Relaxed crystal structures

PbCu2SeS2 (Cmc21), relaxed in r2SCAN:
{"group": "Cmc2_1", "cell": {"a": 12.056, "b": 7.045, "c": 6.27}, "sites": [["Cu", "8b", 0.1853, 0.1488, 0], ["Pb", "4a", 0, 0.3129, 0.4535], ["Se", "4a", 0, 0.2706, 0.9114], ["S", "8b", 0.199, 0.1392, 0.3549]]}

Cu2GeSeS2 (Cmc21), relaxed in r2SCAN:
{"group": "Cmc2_1", "cell": {"a": 11.246, "b": 6.555, "c": 6.289}, "sites": [["Cu", "8b", 0.1753, 0.1547, 0], ["Ge", "4a", 0, 0.3183, 0.4621], ["Se", "4a", 0, 0.3244, 0.8538], ["S", "8b", 0.1679, 0.1675, 0.3621]]}

Cu2SnTeS2 (Cmc21), relaxed in r2SCAN:
{"group": "Cmc2_1", "cell": {"a": 11.857, "b": 6.907, "c": 6.602}, "sites": [["Cu", "8b", 0.188, 0.1502, 0], ["Sn", "4a", 0, 0.2923, 0.4454], ["Te", "4a", 0, 0.3057, 0.8721], ["S", "8b", 0.1813, 0.1508, 0.3507]]}

PbCu2TeS2 (Cmc21), relaxed in r2SCAN:
{"group": "Cmc2_1", "cell": {"a": 12.57, "b": 7.043, "c": 6.43}, "sites": [["Cu", "8b", 0.1955, 0.1405, 0], ["Pb", "4a", 0, 0.2959, 0.4176], ["Te", "4a", 0, 0.2594, 0.8985], ["S", "8b", 0.2042, 0.1421, 0.3464]]}

PbCu2TeS2 (Cmc21), relaxed in PBEsol:
{"group": "Cmc2_1", "cell": {"a": 12.033, "b": 7.109, "c": 6.429}, "sites": [["Cu", "8b", 0.1967, 0.1394, 0], ["Pb", "4a", 0, 0.2952, 0.4072], ["Te", "4a", 0, 0.2654, 0.8874], ["S", "8b", 0.2096, 0.1355, 0.3428]]}

PbCu2S3 (Cmc21), relaxed in r2SCAN:
{"group": "Cmc2_1", "cell": {"a": 11.708, "b": 6.968, "c": 6.238}, "sites": [["Cu", "8b", 0.1759, 0.1556, 0], ["Pb", "4a", 0, 0.3186, 0.478], ["S", "4a", 0, 0.2771, 0.9182], ["S", "8b", 0.1967, 0.1371, 0.3563]]}
